Relaxed structures from a DFT study of interstitial Rh in Si3N4 (P63/m)

They can include metastable forms and reference structures, such as a clean host or a free molecule. Learned potentials proposed many of the starting structures, and made any amorphous part.

A periodic cell (N96RhSi72, charge -1), relaxed in DD-r2SCAN (24.8% exact exchange):
169
Lattice="0 -13.1054 0 11.3496 -6.5527 0 -3.7832 6.5527 11.5686" pbc="T T T"
N 8.574 -15.281 0.732
Si 5.362 -14.607 0.728
Si 9.968 -14.259 0.727
N 5.168 -12.889 0.731
N 1.367 -11.141 0.721
N 8.944 -11.139 0.727
Si -0.213 -10.447 0.725
Si 7.357 -10.443 0.725
N 4.892 -8.853 0.652
N -0.011 -8.741 0.71
N 7.579 -8.737 0.712
Si 1.578 -8.06 0.71
Si 9.154 -8.064 0.724
Si 6.18 -7.718 0.701
N 1.327 -6.352 0.694
N 8.967 -6.347 0.723
N 5.194 -4.5 0.681
Si 3.584 -3.892 0.71
N 1.016 -2.164 0.723
N 3.777 -2.176 0.719
Si 2.407 -1.139 0.728
N 10.321 -17.492 2.168
Si 7.755 -15.789 2.172
N 6.197 -15.046 2.171
N 2.387 -13.287 2.167
N 9.934 -13.315 2.172
Si 5.137 -11.917 2.171
Si 2.228 -11.553 2.168
Si 9.78 -11.594 2.171
N 6.574 -10.957 2.171
N 3.79 -10.853 2.17
Si 4.036 -9.067 2.169
N 2.356 -8.532 2.169
N 9.99 -8.515 2.168
N 6.187 -6.793 2.169
Rh 3.861 -6.654 2.169
Si 1.408 -5.443 2.169
Si 8.912 -5.397 2.168
Si 5.894 -5.07 2.17
N 0.021 -4.382 2.169
N 2.784 -4.376 2.169
N 7.525 -4.387 2.17
Si 0.215 -2.676 2.167
N 8.574 -15.281 3.613
Si 5.362 -14.607 3.614
Si 9.968 -14.259 3.616
N 5.168 -12.89 3.611
N 1.367 -11.141 3.614
N 8.944 -11.139 3.616
Si -0.213 -10.446 3.612
Si 7.357 -10.443 3.617
N -0.01 -8.741 3.629
N 7.579 -8.737 3.626
Si 1.578 -8.06 3.628
Si 9.153 -8.064 3.611
Si 6.18 -7.718 3.638
N 1.327 -6.352 3.644
N 8.967 -6.347 3.614
Si 3.585 -3.893 3.629
N 1.016 -2.164 3.61
N 3.777 -2.176 3.619
Si 2.408 -1.14 3.607
N 4.892 -8.853 3.687
N 5.195 -4.499 3.659
Si 5.157 -11.961 5.063
Si 2.192 -11.599 5.059
N 6.567 -10.965 5.068
N 3.774 -10.943 5.092
Si 4.002 -9.243 5.08
N 2.425 -8.521 5.067
N -1.416 -6.758 5.065
N 6.167 -6.75 5.074
Si 1.363 -5.401 5.07
Si 8.944 -5.405 5.06
Si -1.586 -5.04 5.061
Si 5.995 -5.029 5.074
N -0.005 -4.361 5.072
N 2.765 -4.39 5.068
N 7.579 -4.365 5.08
Si 0.21 -2.657 5.055
Si 7.775 -2.658 5.062
N -1.364 -1.953 5.06
N 6.203 -1.942 5.064
N 2.369 -0.208 5.059
N -1.01 2.159 5.061
N 8.581 -15.271 6.51
N 5.182 -12.904 6.513
N 1.363 -11.149 6.506
N 8.937 -11.143 6.511
Si -0.21 -10.444 6.505
Si 7.357 -10.449 6.508
N 0.002 -8.736 6.51
N 4.797 -8.725 6.528
N 7.563 -8.74 6.509
Si 1.59 -8.066 6.508
Si 9.147 -8.067 6.503
Si -1.374 -7.702 6.508
Si 6.187 -7.703 6.513
N 8.97 -6.351 6.506
N 1.4 -6.35 6.515
N 5.155 -4.59 6.52
Si 3.575 -3.896 6.51
N 1.015 -2.166 6.501
N 3.784 -2.187 6.507
Si 5.368 -1.512 6.509
Si 2.41 -1.152 6.502
N 0 -4.37 7.947
Si 0.209 -2.663 7.942
N -1.37 -1.963 7.947
N 2.383 -0.207 7.946
Si -2.408 1.147 7.949
Si 2.199 1.509 7.947
Si 5.155 -11.958 7.955
N 3.782 -10.924 7.959
N 6.551 -10.942 7.955
Si 3.992 -9.216 7.966
N 2.415 -8.515 7.959
N -1.401 -6.758 7.955
N 6.165 -6.758 7.96
Si 1.374 -5.406 7.958
Si -1.582 -5.041 7.954
Si 5.985 -5.042 7.961
N 2.771 -4.392 7.956
N 7.569 -4.37 7.955
Si 7.776 -2.663 7.954
N 6.199 -1.963 7.955
N -1.015 2.166 7.95
Si 7.356 -10.445 9.4
N 0 -8.739 9.4
N 4.798 -8.719 9.407
N 7.568 -8.737 9.399
Si 1.584 -8.064 9.403
Si -1.374 -7.704 9.401
Si 6.192 -7.703 9.405
N 1.398 -6.351 9.399
N -2.419 -4.595 9.395
N 5.156 -4.589 9.402
Si 3.575 -3.897 9.402
N 1.014 -2.172 9.38
N 3.781 -2.187 9.397
Si -2.194 -1.514 9.398
Si 5.365 -1.514 9.401
Si 2.405 -1.151 9.394
N -2.382 0.203 9.391
N 5.186 0.201 9.398
N 1.37 1.961 9.387
Si -0.209 2.658 9.397
N -2.769 4.387 9.397
Si 5.16 -11.959 10.845
N 3.795 -10.919 10.831
N 6.557 -10.947 10.844
N 2.419 -8.496 10.848
N -1.415 -6.761 10.843
N 6.151 -6.758 10.848
Si 1.374 -5.408 10.848
Si -1.592 -5.045 10.844
N -0.009 -4.39 10.816
N 2.784 -4.412 10.842
N 7.562 -4.361 10.834
Si 0.219 -2.69 10.827
Si 7.778 -2.657 10.845
N -1.359 -1.968 10.839
N 6.204 -1.952 10.844
N 2.384 -0.197 10.833
Si -2.42 1.152 10.836
Si 2.211 1.523 10.834
N -1.019 2.164 10.839
Si 3.991 -9.211 10.853
Si 5.982 -5.04 10.851

A periodic cell (N96RhSi72, charge +1, net moment 2 μB), relaxed in r2SCAN:
169
Lattice="0 -13.173 0 11.4081 -6.5865 0 -3.8027 6.5865 11.6245" pbc="T T T"
N 8.619 -15.344 0.729
Si 5.398 -14.685 0.729
Si 10.018 -14.328 0.729
N 5.217 -12.966 0.729
N 1.38 -11.191 0.727
N 8.978 -11.209 0.729
Si -0.214 -10.508 0.724
Si 7.398 -10.506 0.729
N -0.01 -8.787 0.731
N 7.614 -8.787 0.731
N 4.799 -8.719 0.724
Si 1.574 -8.137 0.707
Si 9.206 -8.105 0.724
Si 6.258 -7.741 0.707
N 1.457 -6.384 0.724
N 9.001 -6.382 0.727
N 5.15 -4.657 0.724
Si 3.574 -3.882 0.707
N 1.025 -2.186 0.727
N 3.802 -2.185 0.731
Si 2.415 -1.148 0.724
Rh 3.802 -6.587 1.453
N 10.394 -17.589 2.178
Si 7.818 -15.839 2.183
N 6.224 -15.155 2.18
N 2.387 -13.38 2.178
N 10.011 -13.377 2.18
Si 5.189 -12.025 2.183
Si 2.206 -11.661 2.178
Si 9.806 -11.655 2.183
N 3.802 -10.988 2.177
N 6.578 -10.987 2.18
Si 4.03 -9.291 2.2
N 10.034 -8.55 2.178
N 2.454 -8.516 2.183
N 6.147 -6.789 2.183
Si 1.346 -5.432 2.2
Si 8.994 -5.432 2.178
Si 6.03 -5.037 2.2
N 2.805 -4.454 2.183
N -0.01 -4.386 2.176
N 7.614 -4.386 2.176
Si 0.206 -2.667 2.178
N 8.625 -15.345 3.633
Si 5.393 -14.696 3.636
Si 10.029 -14.327 3.636
N 5.213 -12.971 3.633
N 1.381 -11.194 3.629
N 8.975 -11.203 3.633
Si -0.208 -10.502 3.632
Si 7.392 -10.497 3.636
N 0.003 -8.785 3.627
N 4.833 -8.786 3.646
N 7.605 -8.777 3.627
Si 9.197 -8.102 3.632
N 1.381 -6.38 3.646
N 9.002 -6.379 3.629
N 5.191 -4.594 3.646
N 1.022 -2.186 3.629
N 3.798 -2.198 3.627
Si 2.417 -1.156 3.632
Si 1.585 -8.102 3.655
Si 6.223 -7.749 3.655
Si 3.599 -3.909 3.655
Si 5.186 -12.021 5.088
Si 2.211 -11.656 5.084
N 3.802 -10.982 5.087
N 6.585 -10.996 5.086
Si 4.014 -9.269 5.101
N 2.433 -8.551 5.092
N -1.408 -6.792 5.086
N 6.188 -6.79 5.092
Si 1.373 -5.428 5.101
Si 8.988 -5.43 5.084
Si -1.596 -5.068 5.088
Si 6.02 -5.062 5.101
N -0.005 -4.389 5.087
N 2.785 -4.419 5.092
N 7.609 -4.388 5.087
Si 0.207 -2.674 5.084
Si 7.816 -2.671 5.088
N -1.375 -1.967 5.08
N 6.229 -1.972 5.086
N 2.39 -0.207 5.08
N -1.017 2.173 5.08
N 8.625 -15.348 6.54
N 5.211 -12.969 6.539
N 1.375 -11.202 6.534
N 8.978 -11.202 6.54
Si -0.21 -10.498 6.533
Si 7.393 -10.499 6.54
N 0.001 -8.781 6.536
N 4.821 -8.764 6.547
N 7.603 -8.781 6.536
Si 1.591 -8.105 6.547
Si 9.195 -8.106 6.533
Si -1.382 -7.741 6.54
Si 6.222 -7.742 6.547
N 1.406 -6.381 6.547
N 9.012 -6.381 6.534
N 5.178 -4.615 6.547
Si 3.593 -3.913 6.547
N 1.019 -2.177 6.534
N 3.802 -2.197 6.536
Si 5.394 -1.52 6.54
Si 2.421 -1.157 6.533
Si 5.183 -12.019 7.991
N 3.801 -10.978 7.996
N 6.584 -10.998 7.992
Si 4.011 -9.262 7.999
N 2.427 -8.558 7.998
N -1.409 -6.791 7.992
N 6.197 -6.792 7.998
Si 1.38 -5.43 7.999
Si -1.593 -5.066 7.991
Si 6.015 -5.068 7.999
N -0.001 -4.39 7.996
N 2.783 -4.41 7.998
N 7.606 -4.392 7.996
Si 0.209 -2.674 7.984
Si 7.816 -2.674 7.991
N -1.377 -1.972 7.984
N 6.231 -1.971 7.992
N 2.395 -0.206 7.984
Si -2.421 1.155 7.984
Si 2.21 1.518 7.984
N -1.02 2.177 7.984
Si 7.393 -10.502 9.443
N -0.001 -8.777 9.445
N 7.601 -8.785 9.445
Si 1.59 -8.104 9.447
Si -1.385 -7.739 9.443
Si 6.222 -7.743 9.447
N -2.428 -4.615 9.445
Si 3.594 -3.913 9.447
N 1.016 -2.168 9.44
N 3.806 -2.198 9.445
Si -2.218 -1.525 9.431
Si 5.397 -1.519 9.443
Si 2.429 -1.158 9.431
N -2.387 0.203 9.439
N 5.21 0.205 9.445
N 1.368 1.965 9.44
Si -0.212 2.683 9.431
N -2.784 4.41 9.445
N 4.818 -8.76 9.451
N 1.412 -6.38 9.451
N 5.176 -4.62 9.451
Si 5.18 -12.019 10.896
N 3.798 -10.975 10.905
N 6.584 -11.002 10.898
Si 4.009 -9.258 10.9
N 2.42 -8.566 10.903
N -1.412 -6.788 10.898
N 6.207 -6.794 10.903
Si 1.385 -5.431 10.9
Si -1.592 -5.064 10.896
Si 6.012 -5.071 10.9
N 0.004 -4.389 10.905
N 2.779 -4.4 10.903
N 7.604 -4.396 10.905
Si 0.203 -2.678 10.877
Si 7.818 -2.677 10.896
N -1.39 -1.993 10.886
N 6.234 -1.97 10.898
N 2.42 -0.206 10.886
Si -2.421 1.163 10.877
Si 2.217 1.515 10.877
N -1.032 2.199 10.886

A periodic cell (N96RhSi72, net moment 1 μB), relaxed in r2SCAN:
169
Lattice="0 -13.173 0 11.4081 -6.5865 0 -3.8027 6.5865 11.6245" pbc="T T T"
N 8.617 -15.344 0.729
Si 5.392 -14.692 0.73
Si 10.019 -14.326 0.727
N 5.205 -12.967 0.729
N 1.374 -11.203 0.723
N 8.982 -11.2 0.729
Si -0.213 -10.504 0.725
Si 7.393 -10.499 0.726
N -0.016 -8.788 0.714
N 4.873 -8.834 0.682
N 7.613 -8.783 0.723
Si 1.572 -8.116 0.708
Si 9.201 -8.104 0.725
Si 6.228 -7.751 0.706
N 1.374 -6.391 0.718
N 9.013 -6.38 0.726
N 5.202 -4.582 0.715
Si 3.603 -3.917 0.717
N 1.022 -2.183 0.728
N 3.798 -2.2 0.733
Si 2.42 -1.155 0.728
Si 4.021 -9.231 2.149
N 10.391 -17.588 2.179
Si 7.814 -15.84 2.183
N 6.229 -15.137 2.182
N 2.394 -13.373 2.178
N 9.995 -13.378 2.181
Si 5.179 -12.011 2.18
Si 9.817 -11.653 2.181
Si 2.217 -11.644 2.178
N 3.805 -10.961 2.176
N 6.59 -11 2.182
N 2.369 -8.606 2.172
N 10.035 -8.553 2.179
N 6.236 -6.785 2.169
Si 1.368 -5.453 2.181
Si 8.986 -5.428 2.179
Si 6.015 -5.045 2.182
N 2.819 -4.47 2.182
N 0.004 -4.39 2.178
N 7.612 -4.383 2.179
Si 0.209 -2.674 2.178
Rh 3.916 -6.791 2.611
N 8.619 -15.341 3.635
Si 5.391 -14.693 3.634
Si 10.023 -14.325 3.637
N 5.204 -12.966 3.632
N 1.375 -11.203 3.631
N 8.983 -11.2 3.634
Si -0.211 -10.502 3.633
Si 7.397 -10.499 3.633
N -0.013 -8.787 3.643
N 4.827 -8.763 3.646
N 7.608 -8.78 3.636
Si 1.578 -8.113 3.644
Si 9.199 -8.102 3.632
N 1.336 -6.387 3.648
N 9.012 -6.378 3.632
Si 3.603 -3.917 3.649
N 1.021 -2.18 3.628
N 3.796 -2.198 3.63
Si 2.42 -1.152 3.629
Si 6.239 -7.726 3.651
N 5.223 -4.546 3.655
Si 5.183 -12.018 5.085
Si 2.209 -11.653 5.084
N 3.803 -10.977 5.089
N 6.585 -10.995 5.085
Si 4.005 -9.263 5.102
N 2.415 -8.572 5.096
N -1.416 -6.79 5.091
N 6.222 -6.778 5.102
Si 1.369 -5.431 5.096
Si 8.991 -5.431 5.088
Si -1.594 -5.066 5.088
Si 6.03 -5.052 5.102
N -0.005 -4.385 5.092
N 2.78 -4.416 5.091
N 7.618 -4.383 5.096
Si 0.21 -2.672 5.082
Si 7.816 -2.666 5.088
N -1.374 -1.965 5.083
N 6.231 -1.961 5.089
N 2.393 -0.205 5.083
N -1.014 2.17 5.087
N 8.622 -15.345 6.542
N 5.21 -12.966 6.539
N 1.374 -11.203 6.538
N 8.977 -11.202 6.54
Si -0.21 -10.5 6.539
Si 7.393 -10.498 6.539
N -0.005 -8.782 6.545
N 4.819 -8.754 6.547
N 7.604 -8.782 6.539
Si 1.586 -8.109 6.547
Si 9.196 -8.105 6.536
Si -1.384 -7.74 6.542
Si 6.227 -7.738 6.547
N 1.406 -6.383 6.545
N 9.017 -6.382 6.539
N 5.179 -4.613 6.548
Si 3.592 -3.914 6.544
N 1.019 -2.174 6.532
N 3.802 -2.197 6.537
Si 5.394 -1.518 6.54
Si 2.422 -1.155 6.534
Si 5.182 -12.017 7.992
N 3.802 -10.976 7.992
N 6.584 -10.996 7.992
Si 4.012 -9.259 7.999
N 2.425 -8.559 7.997
N -1.41 -6.792 7.995
N 6.197 -6.791 7.999
Si 1.38 -5.433 7.996
Si -1.593 -5.068 7.992
Si 6.015 -5.066 7.999
N -0.001 -4.392 7.988
N 2.784 -4.414 7.995
N 7.606 -4.392 7.994
Si 0.209 -2.676 7.981
Si 7.815 -2.675 7.993
N -1.376 -1.972 7.987
N 6.23 -1.97 7.993
N 2.395 -0.205 7.986
Si -2.421 1.154 7.991
Si 2.211 1.52 7.988
N -1.018 2.173 7.992
Si 7.394 -10.499 9.444
N -0.002 -8.786 9.45
N 4.821 -8.761 9.45
N 7.606 -8.782 9.444
Si 1.589 -8.108 9.449
Si -1.382 -7.744 9.446
Si 6.224 -7.741 9.45
N 1.407 -6.385 9.446
N -2.431 -4.619 9.443
N 5.179 -4.613 9.449
Si 3.592 -3.915 9.447
N 1.019 -2.18 9.428
N 3.801 -2.197 9.445
Si -2.209 -1.521 9.44
Si 5.393 -1.52 9.445
Si 2.419 -1.156 9.436
N -2.394 0.203 9.442
N 5.21 0.204 9.443
N 1.377 1.971 9.441
Si -0.21 2.67 9.444
N -2.783 4.408 9.445
Si 5.186 -12.019 10.896
N 3.808 -10.976 10.894
N 6.588 -11.002 10.895
Si 4.011 -9.259 10.901
N 2.426 -8.555 10.901
N -1.415 -6.797 10.899
N 6.192 -6.79 10.9
Si 1.381 -5.436 10.899
Si -1.597 -5.073 10.895
Si 6.012 -5.066 10.901
N -0.005 -4.404 10.884
N 2.789 -4.423 10.897
N 7.605 -4.39 10.897
Si 0.215 -2.692 10.876
Si 7.816 -2.675 10.897
N -1.37 -1.973 10.893
N 6.234 -1.967 10.897
N 2.389 -0.203 10.889
Si -2.427 1.152 10.895
Si 2.219 1.524 10.891
N -1.016 2.164 10.899

A periodic cell (N96RhSi72, charge -1), relaxed in r2SCAN:
169
Lattice="0 -13.173 0 11.4081 -6.5865 0 -3.8027 6.5865 11.6245" pbc="T T T"
N 8.618 -15.362 0.736
Si 5.39 -14.684 0.732
Si 10.018 -14.334 0.732
N 5.196 -12.957 0.734
N 1.373 -11.199 0.725
N 8.991 -11.199 0.732
Si -0.215 -10.502 0.729
Si 7.397 -10.499 0.729
N 4.908 -8.886 0.66
N -0.01 -8.787 0.715
N 7.618 -8.784 0.713
Si 1.586 -8.102 0.711
Si 9.201 -8.106 0.728
Si 6.214 -7.756 0.703
N 1.332 -6.387 0.694
N 9.012 -6.381 0.726
N 5.226 -4.51 0.675
Si 3.604 -3.914 0.709
N 1.021 -2.176 0.727
N 3.796 -2.187 0.721
Si 2.419 -1.147 0.731
N 10.371 -17.585 2.178
Si 7.793 -15.875 2.183
N 6.23 -15.122 2.182
N 2.398 -13.357 2.178
N 9.984 -13.385 2.183
Si 5.165 -11.982 2.182
Si 9.834 -11.656 2.182
Si 2.238 -11.616 2.177
N 6.606 -11.013 2.182
N 3.809 -10.913 2.18
Si 4.052 -9.125 2.18
N 2.373 -8.573 2.179
N 10.042 -8.562 2.178
N 6.227 -6.834 2.18
Rh 3.881 -6.647 2.18
Si 1.423 -5.477 2.18
Si 8.951 -5.425 2.178
Si 5.906 -5.101 2.18
N 0.025 -4.409 2.18
N 2.802 -4.397 2.18
N 7.555 -4.414 2.181
Si 0.217 -2.693 2.177
N 8.618 -15.362 3.63
Si 5.39 -14.685 3.632
Si 10.018 -14.334 3.634
N 5.196 -12.957 3.629
N 1.373 -11.199 3.63
N 8.99 -11.199 3.633
Si -0.215 -10.502 3.627
Si 7.397 -10.499 3.635
N -0.009 -8.787 3.645
N 7.617 -8.784 3.646
Si 1.587 -8.101 3.648
Si 9.2 -8.106 3.628
N 9.012 -6.381 3.631
N 1.021 -2.176 3.627
N 3.796 -2.187 3.638
Si 2.42 -1.147 3.624
N 4.908 -8.886 3.7
Si 6.214 -7.756 3.657
N 1.331 -6.387 3.666
N 5.226 -4.51 3.685
Si 3.604 -3.914 3.651
Si 5.184 -12.023 5.087
Si 2.204 -11.658 5.082
N 3.794 -10.998 5.113
N 6.6 -11.021 5.092
Si 4.022 -9.289 5.106
N 2.437 -8.565 5.094
N -1.425 -6.794 5.089
N 6.199 -6.783 5.099
Si 1.369 -5.429 5.097
Si 8.991 -5.434 5.084
Si -1.594 -5.067 5.086
Si 6.028 -5.052 5.102
N -0.006 -4.384 5.097
N 2.778 -4.413 5.096
N 7.62 -4.388 5.107
Si 0.211 -2.671 5.08
Si 7.816 -2.672 5.086
N -1.37 -1.963 5.084
N 6.238 -1.95 5.089
N 2.381 -0.209 5.083
N -1.014 2.168 5.085
N 8.626 -15.349 6.542
N 5.209 -12.971 6.544
N 1.37 -11.206 6.535
N 8.982 -11.201 6.542
Si -0.21 -10.498 6.535
Si 7.395 -10.503 6.54
N 0.002 -8.781 6.541
N 7.603 -8.785 6.541
Si 1.597 -8.107 6.542
Si 9.195 -8.109 6.534
Si -1.381 -7.742 6.54
Si 6.22 -7.741 6.545
N 1.407 -6.383 6.549
N 9.017 -6.384 6.537
Si 3.594 -3.917 6.544
N 1.02 -2.176 6.532
N 3.804 -2.199 6.539
Si 5.396 -1.519 6.54
Si 2.422 -1.158 6.532
N 4.822 -8.768 6.559
N 5.182 -4.614 6.556
Si 5.182 -12.02 7.993
N 3.802 -10.98 7.995
N 6.585 -10.999 7.994
Si 4.013 -9.263 8.004
N 2.429 -8.558 7.998
N -1.408 -6.793 7.993
N 6.197 -6.793 8
Si 1.381 -5.433 7.998
Si -1.591 -5.067 7.992
Si 6.016 -5.068 8.002
N 0 -4.392 7.987
N 2.785 -4.415 7.996
N 7.608 -4.393 7.995
Si 0.21 -2.676 7.98
Si 7.817 -2.677 7.992
N -1.376 -1.974 7.985
N 6.232 -1.973 7.994
N 2.395 -0.208 7.983
Si -2.42 1.153 7.986
Si 2.211 1.517 7.983
N -1.02 2.176 7.987
Si 7.394 -10.499 9.445
N 0.001 -8.784 9.445
N 7.607 -8.782 9.445
Si 1.592 -8.105 9.449
Si -1.381 -7.743 9.446
N 1.405 -6.384 9.446
N -2.432 -4.619 9.441
Si 3.594 -3.917 9.449
N 1.019 -2.181 9.425
N 3.801 -2.198 9.443
Si -2.206 -1.522 9.442
Si 5.394 -1.522 9.446
Si 2.418 -1.155 9.438
N -2.394 0.204 9.435
N 5.214 0.202 9.443
N 1.377 1.972 9.429
Si -0.209 2.671 9.44
N -2.783 4.41 9.443
N 4.823 -8.763 9.453
Si 6.224 -7.743 9.451
N 5.181 -4.614 9.45
Si 5.188 -12.021 10.897
N 3.817 -10.975 10.88
N 6.592 -11.006 10.896
Si 4.012 -9.259 10.906
N 2.434 -8.537 10.9
N -1.423 -6.795 10.896
N 6.182 -6.794 10.902
Si 1.381 -5.436 10.902
Si -1.6 -5.071 10.896
Si 6.013 -5.068 10.905
N -0.009 -4.41 10.871
N 2.797 -4.434 10.896
N 7.6 -4.384 10.886
Si 0.219 -2.702 10.879
Si 7.818 -2.671 10.898
N -1.366 -1.979 10.89
N 6.236 -1.962 10.896
N 2.397 -0.197 10.884
Si -2.433 1.158 10.886
Si 2.224 1.534 10.882
N -1.026 2.174 10.888
